Relaxed structures: P63/mmc Sm(0001) on Fd-3m Bi2Ir2O7(111)

4 cells of Sm(0001) on 1 of Bi2Ir2O7(111), with [2-1-10] along [10-1]; the film is strained by +0.4% and +0.4% in the plane and −0.2% along its normal. The learned potential PET-MAD placed the film on the substrate, for up to three pairs of terminations. DFT then relaxed up to 6 Å on each side of the interface, with the rest of the substrate held and the rest of the film rigid, and the same atoms of each slab alone.

The interface (Bi8Ir8O28Sm16), relaxed in r2SCAN+rVV10:
60
Lattice="7.2885 0 0 -3.6443 6.3121 0 0 0 34.56" pbc="T T F"
O 5.1 1.214 6.746
O 2.144 1.284 6.747
O 3.677 3.814 6.746
O -0.005 4.208 6.77
Bi 0.218 2.15 7.582
Bi -1.895 5.047 7.584
Bi 1.667 5.424 7.586
Ir 3.645 2.105 7.652
O 7.282 0 8.379
O 3.675 0.382 8.704
O 2.135 2.935 8.705
O 5.115 2.998 8.703
O 0.002 2.479 10.139
O -1.498 5.068 10.136
O 1.493 5.076 10.139
Bi -0.001 0.004 10.559
Ir -1.819 3.157 10.644
Ir 1.821 3.159 10.645
Ir -0.001 6.309 10.646
O 2.145 1.242 11.135
O 5.142 1.236 11.134
O 3.647 3.835 11.129
O -1.46 3.315 12.616
O 1.504 3.385 12.618
O -0.033 5.923 12.619
O 0.004 0.002 12.848
Bi 1.927 0.814 13.583
Bi 5.623 1.259 13.587
Bi 3.386 4.242 13.588
Ir 0.002 4.207 13.667
O 3.642 2.109 14.428
O -0.061 2.502 14.677
O 1.514 4.999 14.68
O -1.439 5.114 14.675
O 1.568 0.902 16.535
O 5.728 0.901 16.535
Bi 3.648 2.102 16.508
O 3.649 4.504 16.534
Ir 0.004 2.09 17.059
Ir -1.828 5.264 17.059
Ir 1.837 5.263 17.06
O -1.621 3.267 17.694
O 1.631 3.267 17.694
O 0.004 6.083 17.695
Sm 1.813 1.04 18.935
Sm 5.487 1.043 18.935
Sm 3.647 4.223 18.936
Sm 0.004 4.206 19.04
Sm 3.649 2.101 22.075
Sm 0.004 2.1 22.296
Sm -1.823 5.259 22.296
Sm 1.827 5.259 22.296
Sm 1.831 1.047 25.137
Sm 5.476 1.047 25.137
Sm 0.009 4.203 25.137
Sm 3.653 4.203 25.137
Sm 1.827 3.142 27.915
Sm 5.472 3.142 27.915
Sm 0.005 6.298 27.915
Sm 3.65 6.298 27.915

The strained slab of P63/mmc Sm(0001) alone (Sm16), relaxed in r2SCAN+rVV10:
16
Lattice="7.2885 0 0 -3.6443 6.3121 0 0 0 21.6" pbc="T T F"
Sm 1.799 1.067 6.472
Sm 5.444 1.067 6.468
Sm -0.023 4.221 6.467
Sm 3.622 4.222 6.468
Sm -0.018 2.118 9.264
Sm 3.627 2.118 9.264
Sm -1.84 5.273 9.264
Sm 1.804 5.273 9.262
Sm 1.825 1.055 12.24
Sm 5.469 1.055 12.24
Sm 0.002 4.211 12.24
Sm 3.647 4.211 12.24
Sm 1.821 3.15 15.017
Sm 5.465 3.15 15.017
Sm -0.001 6.306 15.017
Sm 3.643 6.306 15.017
